Relaxed structures from a DFT study of an O vacancy holding one H in amorphous InGaZnO4

They can include metastable forms and reference structures, such as a clean host or a free molecule. Learned potentials proposed many of the starting structures, and made any amorphous part.

A periodic cell (Ga24HIn24O95Zn24, charge +1), relaxed in HSE06:
168
Lattice="12.855 0 0 0 12.855 0 0 0 12.855" pbc="T T T"
O 6.516 10.07 0.02
O 5.427 7.505 0.203
O 0.838 7.741 0.341
O 11.248 8.64 0.316
O 8.255 7.409 0.425
In 2.836 7.907 0.385
O 3.018 9.958 0.492
Zn 4.767 10.775 0.893
O 0.843 3.995 0.964
O 0.232 10.905 1.01
In 7.948 11.49 0.994
Zn 11.223 10.469 1.118
Ga 5.901 0.719 1.208
Zn 7.994 3.39 1.232
In 5.062 5.736 1.335
Ga 6.644 8.518 1.312
Ga 10.249 0.998 1.441
In 11.714 4.098 1.441
Zn 0.695 0.517 1.451
Zn 2.418 3.045 1.6
O 11.168 6.022 1.582
O 9.922 2.84 1.744
Zn 12.376 7.452 1.698
O 4.421 1.607 1.927
Zn 9.404 6.673 1.865
O 6.555 4.515 1.977
O 3.411 6.894 2.075
O 8.021 9.631 2.057
O 6.198 12.003 2.143
O 2.241 12.221 2.096
O 11.786 0.407 2.193
O 7.031 1.915 2.198
O 5.29 9.484 2.347
O 9.07 12.773 2.392
O 3.715 4.264 2.601
O 6.213 7.035 2.829
In 1.323 10.52 2.774
O 1.563 1.812 2.96
O 10.56 10.508 3.011
In 5.469 3.037 3.113
O 8.809 5.232 3.205
O 0.259 8.563 3.159
In 3.266 0.62 3.358
Ga 2.923 5.659 3.403
O 9.914 7.793 3.449
Zn 4.582 8.135 3.545
Ga 9.115 9.416 3.483
O 11.84 3.73 3.592
Zn 7.917 0.878 3.654
Ga 7.049 5.605 3.689
O 1.166 6.036 3.728
O 2.676 9.328 3.847
In 6.119 10.809 3.822
Zn 10.993 12.324 3.77
Zn 10.052 2.9 3.87
Zn 11.764 9.47 4.164
Ga 1.619 7.85 4.292
O 0.014 11.181 4.406
In 0.178 1.873 4.507
O 4.28 12.007 4.51
Ga 0.007 4.893 4.598
O 11.058 1.264 4.69
O 4.36 1.998 4.658
O 6.108 4.353 4.712
O 3.469 6.885 4.731
O 8.439 2.408 4.756
In 9.754 6.185 4.779
O 7.962 9.889 4.85
O 6.959 12.547 4.973
O 5.296 9.367 5.201
Zn 3.58 10.358 5.254
O 0.997 3.593 5.426
O 7.742 6.693 5.362
O 11.689 5.964 5.495
O 10.85 9.02 5.775
In 5.248 0.521 5.855
Zn 4.722 3.592 5.877
O 0.917 0.581 6.012
O 10.02 11.908 6.002
O 1.086 7.988 6.051
Zn 8.148 11.512 6.077
Ga 0.636 11.667 6.075
In 6.962 8.523 6.193
Zn 12.067 7.69 6.388
Zn 10.444 0.965 6.533
O 9.393 4.876 6.496
O 2.196 10.8 6.525
In 7.784 2.935 6.616
O 3.436 4.72 6.64
In 3.972 6.702 6.813
Ga 10.727 10.474 6.869
O 5.71 2.296 7.007
Ga 1.822 3.911 7.076
Ga 7.847 5.828 7.122
Ga 1.895 9.159 7.208
O 5.978 6.902 7.288
O 8.668 1.221 7.443
Zn 11.188 5.15 7.452
O 3.675 8.682 7.515
O 7.098 10.352 7.528
O 12.437 10.855 7.453
O 11.753 1.898 7.621
O 0.495 4.971 7.748
O 4.611 12.708 7.691
Zn 0.769 1.2 7.928
O 2.385 2.376 7.935
O 7.325 4.334 8.133
O 11.516 7.076 8.12
O 8.35 7.371 8.055
O 9.746 10.023 8.331
In 5.17 10.822 8.274
In 4.323 1.911 8.63
O 2.804 6.468 8.755
O 1.159 8.716 8.825
In 0.591 6.606 8.965
Zn 6.733 7.273 9.138
Ga 8.562 1.119 9.25
Ga 11.406 2.705 9.21
H 3.079 5.67 9.223
In 9.994 8.039 9.168
Ga 8.227 10.647 9.23
O 11.091 4.519 9.308
O 0.964 12.543 9.271
O 3.678 10.507 9.618
In 12.662 10.552 9.593
In 3.202 8.524 9.721
Zn 2.748 12.121 9.741
O 6.918 1.691 9.904
O 6.468 11.21 9.942
O 9.843 2.147 9.995
O 4.643 3.528 9.958
O 8.932 12.271 9.973
O 0.056 2.179 10.13
O 5.379 8.212 10.127
In 6.721 3.832 10.174
O 4.08 0.665 10.351
O 8.275 9.152 10.418
O 11.316 9.076 10.478
O 6.644 5.925 10.616
Ga 11.17 5.47 10.901
O 12.662 6.586 10.872
O 11.794 12.056 10.864
In 6.08 0.082 11.048
Ga 0.274 0.493 10.977
O 9.757 6.683 10.957
Zn 6.348 9.55 11.106
O 0.941 9.72 11.217
Ga 3.39 3.92 11.345
O 3.238 7.273 11.331
Ga 5.059 6.715 11.406
Ga 10.095 12.316 11.457
O 1.978 12.352 11.713
Zn 9.766 2.816 11.814
In 0.79 3.389 11.8
Ga 12.601 8.309 11.785
Zn 8.174 5.926 11.928
Ga 3.303 0.727 12.147
O 8.113 3.93 12.065
O 11.358 4.044 12.081
In 9.507 8.75 12.093
O 4.552 5.065 12.26
O 10.062 0.973 12.483
O 0.428 1.395 12.593
O 3.139 2.463 12.592
Ga 1.555 10.768 12.593
O 7.23 0.351 12.726
O 9.665 10.936 12.673
O 4.704 12.592 12.773

A periodic cell (Ga24HIn24O95Zn24, charge +1), relaxed in r2SCAN:
168
Lattice="12.855 0 0 0 12.855 0 0 0 12.855" pbc="T T T"
O 6.531 10.036 0
O 5.302 7.511 0.22
O 11.28 8.609 0.31
O 8.228 7.414 0.43
O 0.92 7.737 0.367
O 3.064 10.041 0.427
In 2.923 8.028 0.632
O 0.885 4.038 0.948
Zn 4.801 10.818 0.891
O 0.217 10.907 0.989
In 7.956 11.493 0.964
Zn 11.222 10.434 1.106
Ga 5.901 0.736 1.154
Zn 8.014 3.365 1.197
Ga 6.627 8.501 1.306
Zn 0.709 0.547 1.43
Ga 10.294 0.997 1.449
In 11.739 4.093 1.428
In 5.041 5.698 1.368
O 11.169 6.026 1.519
Zn 2.454 3.082 1.598
O 9.931 2.841 1.722
Zn 12.4 7.434 1.684
Zn 9.4 6.642 1.848
O 4.422 1.646 1.875
O 6.593 4.504 1.956
O 7.929 9.678 2.131
O 6.167 12 2.084
O 2.23 12.235 2.071
O 7.062 1.887 2.157
O 3.448 6.864 2.213
O 11.828 0.461 2.268
O 5.228 9.441 2.305
O 9.097 12.757 2.38
O 3.751 4.258 2.653
O 6.26 7.029 2.817
In 1.28 10.553 2.788
O 1.57 1.847 2.91
O 10.554 10.489 2.981
In 5.523 3.01 3.124
O 8.855 5.198 3.226
O 0.254 8.539 3.157
In 3.27 0.639 3.333
O 9.912 7.782 3.408
Ga 9.111 9.405 3.482
Zn 7.948 0.864 3.638
O 11.825 3.76 3.585
Ga 3.002 5.619 3.579
Zn 4.647 8.101 3.61
Ga 7.085 5.593 3.697
Zn 9.996 2.976 3.849
O 1.223 6.025 3.775
O 2.673 9.333 3.8
In 6.169 10.774 3.76
Zn 10.934 12.316 3.792
Zn 11.738 9.426 4.145
Ga 1.644 7.852 4.293
In 0.116 1.873 4.418
O 12.8 11.18 4.379
O 4.304 11.998 4.446
O 4.372 1.991 4.646
Ga 0.029 4.891 4.612
O 10.975 1.306 4.674
O 8.37 2.443 4.699
O 6.107 4.362 4.712
In 9.787 6.211 4.798
O 3.515 6.92 4.841
O 7.996 9.861 4.878
O 6.983 12.528 4.926
O 5.315 9.366 5.149
Zn 3.595 10.365 5.197
O 1.008 3.557 5.395
O 7.745 6.665 5.376
O 11.735 6.002 5.495
In 5.256 0.481 5.834
O 10.833 8.977 5.768
O 0.884 0.616 5.947
Zn 4.721 3.591 5.882
O 10.01 11.9 5.919
Ga 0.591 11.703 6.029
O 1.147 8.021 6.067
Zn 8.131 11.5 6.084
In 6.954 8.508 6.205
Zn 12.127 7.723 6.4
O 2.188 10.88 6.433
Zn 10.45 0.953 6.517
O 9.437 4.868 6.503
In 7.784 2.912 6.602
O 3.416 4.719 6.604
Ga 10.7 10.47 6.825
O 5.719 2.273 6.982
In 3.91 6.721 6.983
Ga 1.828 3.873 7.058
Ga 7.879 5.806 7.138
Ga 1.935 9.26 7.183
O 5.957 6.934 7.345
O 8.671 1.173 7.413
Zn 11.241 5.136 7.445
O 12.392 10.917 7.397
O 3.776 8.932 7.509
O 7.091 10.338 7.501
O 11.754 1.872 7.613
O 0.482 4.919 7.723
O 4.607 12.656 7.677
Zn 0.774 1.183 7.887
O 2.397 2.334 7.911
O 7.337 4.316 8.131
O 11.569 7.067 8.118
O 8.36 7.349 8.068
In 5.064 10.706 8.213
O 9.75 10.023 8.317
In 4.344 1.874 8.604
O 2.779 6.691 8.78
O 1.095 8.887 8.762
In 0.687 6.609 8.891
In 10.023 8.028 9.145
Ga 8.575 1.078 9.228
Ga 11.417 2.698 9.196
Zn 6.737 7.287 9.174
Ga 8.187 10.607 9.196
O 0.964 12.534 9.237
O 11.085 4.512 9.308
In 12.661 10.547 9.546
In 3.108 8.566 9.732
Zn 2.735 12.103 9.72
O 3.714 10.515 9.802
O 6.92 1.652 9.855
O 6.427 11.139 9.896
O 9.861 2.102 9.988
O 4.691 3.473 9.961
O 8.902 12.23 9.976
O 0.089 2.178 10.104
In 6.766 3.796 10.173
O 5.274 8.124 10.204
O 4.062 0.648 10.327
O 8.228 9.091 10.38
O 11.313 9.066 10.493
O 6.693 5.912 10.641
O 11.792 12.039 10.842
Ga 11.235 5.476 10.889
O 12.752 6.588 10.853
In 6.072 0.029 10.992
Ga 0.261 0.491 10.966
O 9.8 6.671 10.975
Zn 6.284 9.532 11.087
Ga 3.387 3.913 11.243
O 0.976 9.7 11.208
H 2.437 6.553 11.386
Ga 5.095 6.652 11.423
Ga 10.091 12.293 11.442
O 3.102 7.259 11.465
O 1.932 12.394 11.706
Zn 9.81 2.785 11.808
In 0.792 3.365 11.803
Ga 12.647 8.302 11.794
Zn 8.231 5.898 11.94
O 8.151 3.904 12.05
Ga 3.3 0.739 12.113
O 11.389 4.032 12.066
In 9.529 8.73 12.051
O 4.509 5.059 12.247
O 10.073 0.942 12.489
O 3.052 2.48 12.531
O 0.31 1.404 12.6
Ga 1.547 10.791 12.572
O 7.238 0.34 12.674
O 9.671 10.899 12.66
O 4.699 12.608 12.741

A periodic cell (Ga24HIn24O95Zn24, charge +1), relaxed in HSE06:
168
Lattice="12.855 0 0 0 12.855 0 0 0 12.855" pbc="T T T"
O 5.34 7.493 0.22
O 11.27 8.614 0.301
O 8.242 7.393 0.406
O 0.901 7.713 0.351
O 3.067 10.012 0.434
In 2.884 8.011 0.611
O 0.854 4.019 0.946
Zn 4.809 10.793 0.874
O 0.232 10.846 1.006
In 7.954 11.478 0.957
Zn 11.216 10.452 1.104
Ga 5.907 0.713 1.172
Zn 8.002 3.36 1.198
Ga 6.641 8.506 1.281
Zn 0.689 0.566 1.443
Ga 10.251 0.985 1.422
In 11.725 4.102 1.431
In 5.055 5.703 1.365
Zn 2.424 3.089 1.603
O 11.169 6.024 1.573
O 9.936 2.832 1.727
Zn 12.394 7.446 1.685
O 4.43 1.61 1.901
Zn 9.399 6.661 1.858
O 6.572 4.49 1.962
O 7.998 9.631 2.037
O 6.185 11.979 2.093
O 2.196 12.236 2.095
O 11.78 0.373 2.169
O 7.044 1.889 2.17
O 3.456 6.869 2.179
O 5.277 9.442 2.312
O 9.062 12.76 2.364
O 3.739 4.265 2.65
O 6.245 7.001 2.839
In 1.26 10.556 2.807
O 1.556 1.841 2.937
O 10.54 10.494 2.985
In 5.495 3.006 3.112
O 8.838 5.219 3.229
O 0.241 8.545 3.174
In 3.257 0.635 3.329
O 9.897 7.797 3.433
Ga 2.996 5.643 3.545
Ga 9.09 9.416 3.461
Zn 7.929 0.858 3.643
O 11.846 3.752 3.588
Zn 4.65 8.103 3.593
Ga 7.076 5.574 3.709
O 1.225 6.04 3.756
O 2.658 9.333 3.784
In 6.121 10.798 3.78
Zn 10.985 12.315 3.761
Zn 10.042 2.925 3.854
Zn 11.715 9.432 4.144
Ga 1.632 7.86 4.298
O 12.793 11.193 4.393
In 0.167 1.903 4.494
O 4.277 12.004 4.451
O 4.357 1.987 4.646
Ga 0.029 4.912 4.592
O 11.048 1.275 4.661
O 8.431 2.4 4.739
O 6.132 4.31 4.712
In 9.791 6.21 4.784
O 3.503 6.921 4.824
O 7.942 9.864 4.831
O 6.943 12.538 4.947
O 5.292 9.371 5.142
Zn 3.567 10.361 5.188
O 1.012 3.603 5.415
O 7.752 6.656 5.409
O 11.744 6.034 5.456
In 5.216 0.483 5.84
O 10.85 9.006 5.785
Zn 4.713 3.592 5.876
O 0.91 0.613 5.979
Ga 0.579 11.709 6.046
O 9.979 11.901 5.955
O 1.151 8.031 6.074
Zn 8.108 11.482 6.069
In 6.92 8.5 6.178
Zn 12.124 7.729 6.397
O 2.165 10.87 6.422
Zn 10.437 0.957 6.504
O 9.504 4.897 6.495
In 7.736 2.874 6.592
O 3.431 4.734 6.617
Ga 10.698 10.486 6.846
O 5.684 2.263 6.995
In 3.898 6.738 6.961
Ga 1.84 3.911 7.077
Ga 7.97 5.789 7.144
Ga 1.933 9.264 7.195
O 5.921 6.986 7.326
O 8.665 1.192 7.423
Zn 11.276 5.157 7.447
O 12.381 10.947 7.427
O 3.773 8.957 7.503
O 7.074 10.314 7.496
O 11.753 1.876 7.603
O 0.501 4.961 7.732
O 4.594 12.652 7.675
Zn 0.776 1.19 7.916
O 2.392 2.364 7.923
O 7.353 4.304 8.095
O 11.579 7.089 8.123
O 8.363 7.306 8.12
In 5.077 10.72 8.215
O 9.729 10.001 8.309
In 4.315 1.874 8.618
O 2.773 6.714 8.753
O 1.114 8.908 8.783
In 0.689 6.644 8.897
Zn 6.696 7.234 9.139
Ga 8.581 1.082 9.231
Ga 11.414 2.699 9.183
In 10.024 8.03 9.152
Ga 8.195 10.608 9.198
O 11.104 4.513 9.303
O 0.987 12.535 9.265
In 12.668 10.554 9.567
In 3.153 8.556 9.705
O 3.743 10.497 9.801
Zn 2.751 12.08 9.768
O 6.935 1.653 9.876
O 6.442 11.161 9.888
O 9.856 2.125 9.971
O 4.692 3.457 9.977
O 8.921 12.234 9.958
O 0.07 2.175 10.105
In 6.761 3.782 10.153
O 5.289 8.107 10.211
O 4.075 0.647 10.339
O 8.246 9.117 10.402
O 11.314 9.075 10.483
O 6.68 5.876 10.625
O 12.751 6.603 10.839
O 11.797 12.053 10.841
Ga 11.247 5.482 10.873
In 6.077 0.034 11.001
Ga 0.272 0.495 10.966
O 9.815 6.674 10.964
Zn 6.306 9.533 11.065
O 0.954 9.716 11.228
Ga 3.39 3.892 11.274
H 2.458 6.559 11.364
Ga 5.109 6.646 11.43
Ga 10.094 12.296 11.433
O 3.11 7.27 11.452
O 1.955 12.381 11.729
Zn 9.813 2.802 11.789
In 0.792 3.379 11.79
Ga 12.634 8.312 11.79
Zn 8.239 5.892 11.905
O 8.145 3.9 12.047
Ga 3.309 0.737 12.132
O 11.392 4.052 12.065
In 9.526 8.732 12.058
O 4.49 5.076 12.254
O 10.055 0.954 12.464
O 0.374 1.413 12.584
O 3.109 2.472 12.57
Ga 1.556 10.784 12.591
O 7.229 0.32 12.683
O 9.673 10.911 12.651
O 4.708 12.604 12.749
O 6.517 10.037 12.839

A periodic cell (Ga24HIn24O95Zn24, charge +1), relaxed in r2SCAN:
168
Lattice="12.855 0 0 0 12.855 0 0 0 12.855" pbc="T T T"
O 5.48 7.501 0.197
O 8.212 7.405 0.433
O 11.234 8.642 0.397
O 0.769 7.571 0.472
In 2.766 7.822 0.485
O 2.894 9.903 0.648
In 7.873 11.608 0.849
Zn 4.647 10.796 0.906
O 0.784 3.872 1
O 0.194 11.015 0.982
Ga 5.719 0.765 1.12
Zn 7.884 3.286 1.1
Ga 6.664 8.66 1.123
Zn 11.199 10.495 1.096
Ga 10.233 1.049 1.423
In 5.21 5.8 1.429
Zn 0.764 0.463 1.464
In 11.618 4.132 1.481
O 11.074 6.049 1.528
O 9.813 2.878 1.695
O 4.264 1.772 1.804
Zn 12.257 7.486 1.816
Zn 9.308 6.647 1.903
O 8.065 9.728 1.871
Zn 2.297 3.233 1.971
O 6.667 4.494 2.045
O 6.052 12.023 2.024
O 11.842 0.597 2.131
O 6.949 1.848 2.141
O 3.511 6.88 2.146
O 2.298 12.219 2.079
O 5.348 9.442 2.283
O 9.037 12.784 2.273
In 1.341 10.5 2.719
O 3.744 4.279 2.767
O 1.51 1.798 2.986
O 10.584 10.555 2.992
In 5.506 3.03 3.135
O 6.221 6.92 3.054
O 0.232 8.583 3.196
In 3.258 0.656 3.351
O 8.961 5.238 3.43
O 9.883 7.87 3.356
Ga 9.088 9.504 3.354
Zn 7.961 0.87 3.602
O 11.76 3.797 3.607
Ga 3.043 5.727 3.57
Zn 4.661 8.152 3.576
O 1.243 6.055 3.716
In 6.119 10.849 3.747
Zn 11.058 12.327 3.732
Zn 9.79 3.364 3.792
O 2.698 9.338 3.793
Ga 7.159 5.57 3.894
Zn 11.73 9.467 4.224
Ga 1.622 7.891 4.317
O 12.831 11.195 4.328
In 0.008 1.904 4.433
O 4.287 12.013 4.447
O 4.381 1.985 4.634
Ga 0.024 4.952 4.576
O 10.966 1.169 4.67
O 8.439 2.393 4.687
O 7.937 9.876 4.74
O 6.259 4.22 4.845
O 3.494 7.01 4.821
In 9.94 6.485 4.92
O 6.966 12.561 4.915
O 5.307 9.426 5.129
Zn 3.576 10.368 5.212
O 0.941 3.581 5.371
O 11.901 6.155 5.487
O 7.853 6.669 5.476
O 10.895 8.846 5.83
In 5.218 0.455 5.861
O 0.885 0.623 5.871
Zn 4.704 3.604 5.89
Zn 8.101 11.469 6.048
Ga 0.565 11.708 6.007
O 9.969 11.808 5.982
O 1.212 8.116 6.093
In 6.915 8.487 6.143
O 2.197 10.974 6.414
Zn 10.395 0.879 6.498
In 7.675 2.851 6.516
O 3.384 4.773 6.475
O 9.695 4.974 6.52
Zn 12.312 7.718 6.709
Ga 10.695 10.383 6.844
In 3.846 6.8 6.933
O 5.653 2.258 6.987
Ga 1.854 3.867 6.972
Ga 8.147 5.756 7.189
O 5.873 6.986 7.242
Ga 1.978 9.364 7.211
O 8.6 1.138 7.367
O 12.385 10.897 7.382
O 3.804 9.005 7.468
O 7.157 10.286 7.473
Zn 11.421 5.189 7.554
Zn 0.793 1.196 7.745
O 11.726 1.759 7.666
O 4.602 12.61 7.715
O 2.419 2.34 7.837
O 0.587 4.861 7.829
O 7.439 4.274 8.06
O 8.309 7.299 8.16
In 5.128 10.627 8.193
O 11.535 7.027 8.254
O 9.828 9.972 8.395
In 4.328 1.862 8.616
O 2.863 6.742 8.763
O 1.212 9.104 8.804
Zn 6.583 7.17 9.058
O 1.051 12.641 9.089
Ga 8.458 1.032 9.181
Ga 11.301 2.576 9.217
In 9.985 7.957 9.204
Ga 8.251 10.605 9.203
O 11.21 4.403 9.374
In 1.223 5.813 9.542
Zn 2.774 12.009 9.509
In 12.585 10.353 9.565
O 6.792 1.595 9.788
In 3.062 8.585 9.829
O 3.828 10.511 9.833
O 6.494 11.203 9.838
O 9.627 2.22 9.915
O 4.758 3.535 9.861
O 9 12.247 9.922
In 6.836 3.771 10.093
O 5.322 8.159 10.136
O 3.903 0.682 10.327
O 12.602 1.997 10.428
O 8.258 9.147 10.445
O 6.609 5.868 10.589
O 11.264 8.965 10.599
Ga 0.423 0.308 10.796
O 1.975 4.256 10.792
O 11.884 11.934 10.844
Ga 11.142 5.42 10.904
In 5.885 0.006 10.967
O 12.688 6.433 10.967
O 9.733 6.601 11.005
Zn 6.292 9.552 11
Ga 3.692 3.849 11.328
O 0.936 9.461 11.281
Ga 5.018 6.71 11.404
O 3.18 7.238 11.421
Ga 10.165 12.294 11.394
O 1.915 12.051 11.488
Zn 9.707 2.772 11.776
In 0.537 3.264 11.896
Zn 8.102 5.935 11.909
Ga 12.577 8.139 11.866
O 8.07 3.89 12.017
Ga 3.024 0.657 12.072
O 11.3 3.987 12.145
In 9.517 8.764 12.104
H 3.546 2.495 12.236
O 10.164 0.969 12.43
O 4.597 5.069 12.353
O 1.291 1.321 12.511
O 7.063 0.44 12.618
Ga 1.479 10.628 12.559
O 9.666 10.977 12.633
O 4.491 12.638 12.745
O 6.407 10.18 12.756

A periodic cell (Ga24HIn24O95Zn24, charge +1), relaxed in HSE06:
168
Lattice="12.855 0 0 0 12.855 0 0 0 12.855" pbc="T T T"
O 5.535 7.482 0.194
O 8.238 7.404 0.417
O 11.228 8.621 0.384
O 0.767 7.536 0.455
In 2.746 7.82 0.47
O 2.916 9.887 0.614
In 7.881 11.609 0.844
Zn 4.662 10.776 0.886
O 0.747 3.844 1.005
O 0.2 10.961 1.001
Ga 5.72 0.746 1.131
Zn 7.864 3.28 1.091
Ga 6.685 8.683 1.084
Zn 11.195 10.479 1.092
Ga 10.213 1.045 1.406
In 5.226 5.81 1.427
Zn 0.763 0.488 1.472
In 11.6 4.129 1.481
O 11.083 6.038 1.616
O 9.811 2.875 1.686
O 4.264 1.746 1.812
Zn 12.28 7.478 1.816
O 8.092 9.725 1.832
Zn 9.316 6.669 1.908
Zn 2.25 3.249 2.007
O 6.636 4.474 2.034
O 6.061 12.003 2.021
O 11.819 0.546 2.072
O 3.517 6.874 2.108
O 2.265 12.217 2.098
O 6.93 1.846 2.151
O 5.384 9.428 2.274
O 9.018 12.794 2.261
In 1.312 10.51 2.747
O 3.712 4.272 2.785
O 1.496 1.794 3.016
O 10.572 10.555 2.991
In 5.476 3.027 3.117
O 6.17 6.861 3.109
O 0.221 8.586 3.211
In 3.249 0.653 3.34
Ga 9.07 9.518 3.346
O 8.934 5.233 3.444
O 9.835 7.877 3.384
Ga 3.038 5.752 3.541
Zn 7.948 0.873 3.607
O 11.763 3.788 3.606
Zn 4.659 8.152 3.562
O 1.241 6.064 3.699
In 6.097 10.854 3.745
Zn 11.105 12.333 3.696
Zn 9.783 3.373 3.79
O 2.679 9.336 3.773
Ga 7.143 5.547 3.932
Zn 11.711 9.472 4.221
Ga 1.611 7.896 4.328
O 12.823 11.2 4.347
O 4.273 12.018 4.434
In 0.032 1.924 4.494
O 4.37 1.975 4.624
Ga 0.011 4.969 4.55
O 11.019 1.146 4.673
O 8.477 2.368 4.72
O 7.904 9.88 4.717
O 6.265 4.168 4.842
O 3.467 7.016 4.811
In 9.926 6.472 4.908
O 6.937 12.562 4.922
O 5.293 9.427 5.108
Zn 3.558 10.368 5.188
O 0.925 3.62 5.389
O 11.896 6.194 5.431
O 7.849 6.655 5.506
O 10.896 8.887 5.839
In 5.191 0.452 5.852
O 0.902 0.616 5.891
Zn 4.69 3.594 5.879
Zn 8.081 11.456 6.039
Ga 0.556 11.709 6.027
O 9.939 11.816 6.028
O 1.212 8.124 6.105
In 6.887 8.483 6.118
O 2.182 10.959 6.395
Zn 10.388 0.89 6.492
In 7.637 2.819 6.511
O 3.397 4.786 6.485
O 9.742 5 6.52
Zn 12.29 7.729 6.679
In 3.836 6.814 6.919
Ga 10.694 10.403 6.867
O 5.626 2.243 6.991
Ga 1.86 3.902 6.976
Ga 8.198 5.736 7.203
O 5.846 7.023 7.228
Ga 1.98 9.368 7.221
O 8.6 1.161 7.38
O 12.381 10.912 7.415
O 3.807 9.022 7.465
O 7.134 10.263 7.465
Zn 11.445 5.211 7.576
O 11.738 1.768 7.666
O 4.596 12.607 7.699
Zn 0.808 1.207 7.755
O 2.423 2.372 7.833
O 0.61 4.887 7.857
O 7.452 4.256 8.039
O 11.527 7.055 8.241
O 8.311 7.252 8.201
In 5.135 10.642 8.184
O 9.803 9.954 8.389
In 4.303 1.862 8.616
O 2.861 6.762 8.75
O 1.262 9.167 8.838
Zn 6.564 7.142 9.038
O 1.094 12.676 9.104
Ga 8.477 1.038 9.187
Ga 11.319 2.574 9.217
In 9.981 7.955 9.199
Ga 8.255 10.608 9.208
O 11.22 4.397 9.373
Zn 2.79 11.993 9.538
In 1.264 5.811 9.567
In 12.586 10.335 9.592
O 6.823 1.603 9.811
In 3.112 8.584 9.809
O 3.865 10.505 9.832
O 6.506 11.228 9.826
O 9.655 2.214 9.914
O 4.763 3.511 9.872
O 9.014 12.247 9.913
In 6.834 3.765 10.078
O 5.339 8.147 10.141
O 3.925 0.684 10.332
O 12.608 1.999 10.445
O 8.264 9.164 10.456
O 6.601 5.844 10.578
O 11.255 8.961 10.589
Ga 0.433 0.309 10.79
O 1.984 4.261 10.822
O 11.89 11.943 10.825
Ga 11.159 5.423 10.889
O 12.697 6.442 10.942
In 5.901 0.021 10.966
O 9.75 6.597 10.995
Zn 6.298 9.568 10.974
Ga 3.707 3.846 11.342
O 0.898 9.471 11.307
Ga 5.032 6.711 11.412
O 3.202 7.265 11.418
Ga 10.173 12.295 11.386
O 1.911 12.048 11.501
Zn 9.717 2.782 11.765
In 0.543 3.259 11.902
Zn 8.113 5.934 11.879
Ga 12.569 8.132 11.866
O 8.069 3.885 12.005
Ga 3.034 0.645 12.071
O 11.311 4.004 12.143
In 9.523 8.766 12.095
H 3.567 2.501 12.259
O 10.142 0.968 12.418
O 4.591 5.085 12.356
O 1.316 1.327 12.509
O 7.055 0.425 12.627
Ga 1.483 10.623 12.574
O 9.674 10.98 12.624
O 6.412 10.187 12.737
O 4.499 12.638 12.741
